Relaxed structures: W(110) on Ta-ended Ta2N(0001) (ε-Fe2N structure)

The metal film is strained to fit the substrate, and the learned potential PET-MAD placed it. DFT then relaxed the substrate's upper half and the film's two nearest planes, with the rest of the film rigid.

The substrate's slab alone (18 N and 36 Ta atoms), relaxed in r2SCAN+rVV10:
54
Lattice="5.2789 0 0 -2.6395 13.7151 0 0 0 28.3221" pbc="T T F"
N 2.64 1.524 5.5
N 0.001 3.048 5.5
N 0 6.095 5.5
N 2.64 7.62 5.5
N 2.64 10.667 5.5
N 0.001 12.191 5.5
Ta 3.474 0 6.427
Ta 0.903 1.564 6.427
Ta 3.543 3.007 6.427
Ta 0.834 4.572 6.427
Ta 3.543 6.136 6.427
Ta 0.904 7.578 6.427
Ta 3.474 9.143 6.427
Ta 0.903 10.707 6.427
Ta -1.736 12.15 6.427
N 0 0 7.675
N 2.64 4.571 7.675
N 0 9.143 7.675
Ta 1.759 0 8.859
Ta 4.399 1.523 8.859
Ta 1.76 3.049 8.859
Ta 4.398 4.572 8.859
Ta 1.76 6.095 8.859
Ta -0.879 7.62 8.859
Ta 1.759 9.143 8.859
Ta -0.879 10.667 8.859
Ta 1.76 12.192 8.859
N 2.64 1.524 10.122
N -0.001 3.047 10.122
N 0.001 6.096 10.122
N 2.639 7.619 10.122
N 2.64 10.667 10.122
N 0 12.191 10.122
Ta 0.874 1.512 11.36
Ta 3.513 3.057 11.362
Ta 0.892 4.57 11.358
Ta 3.514 6.084 11.36
Ta 0.874 7.629 11.362
Ta -1.747 9.142 11.358
Ta 0.874 10.656 11.36
Ta -1.766 12.201 11.362
Ta 0.892 13.713 11.358
N 5.277 0.001 12.605
N 2.638 4.573 12.605
N -0.002 9.145 12.605
Ta 1.839 0.005 13.727
Ta 4.355 1.601 13.722
Ta 1.714 2.98 13.727
Ta -0.8 4.577 13.727
Ta 1.715 6.172 13.722
Ta -0.925 7.552 13.727
Ta 1.84 9.149 13.727
Ta -0.924 10.744 13.722
Ta 1.714 12.124 13.727

The strained film alone (40 W atoms), relaxed in r2SCAN+rVV10:
40
Lattice="5.2789 0 0 -2.6395 13.7151 0 0 0 28.3221" pbc="T T F"
W 4.638 0.265 15.813
W 1.734 1.636 15.813
W 4.11 3.008 15.813
W 1.206 4.379 15.813
W 3.582 5.751 15.813
W 0.679 7.122 15.813
W 3.054 8.494 15.813
W 0.151 9.865 15.813
W 2.526 11.237 15.813
W -0.377 12.608 15.813
W 3.179 0.957 17.949
W 0.276 2.328 17.949
W 2.651 3.7 17.949
W -0.252 5.072 17.949
W 2.123 6.443 17.949
W -0.78 7.815 17.949
W 1.595 9.186 17.949
W -1.308 10.557 17.949
W 1.068 11.929 17.949
W -1.836 13.301 17.949
W 4.63 0.271 20.164
W 1.727 1.643 20.164
W 4.102 3.014 20.164
W 1.199 4.386 20.164
W 3.574 5.757 20.164
W 0.671 7.129 20.164
W 3.046 8.5 20.164
W 0.143 9.872 20.164
W 2.518 11.243 20.164
W -0.385 12.615 20.164
W 3.178 0.957 22.4
W 0.275 2.329 22.4
W 2.65 3.7 22.4
W -0.253 5.072 22.4
W 2.123 6.443 22.4
W -0.781 7.815 22.4
W 1.595 9.186 22.4
W -1.309 10.558 22.4
W 1.067 11.929 22.4
W -1.837 13.301 22.4
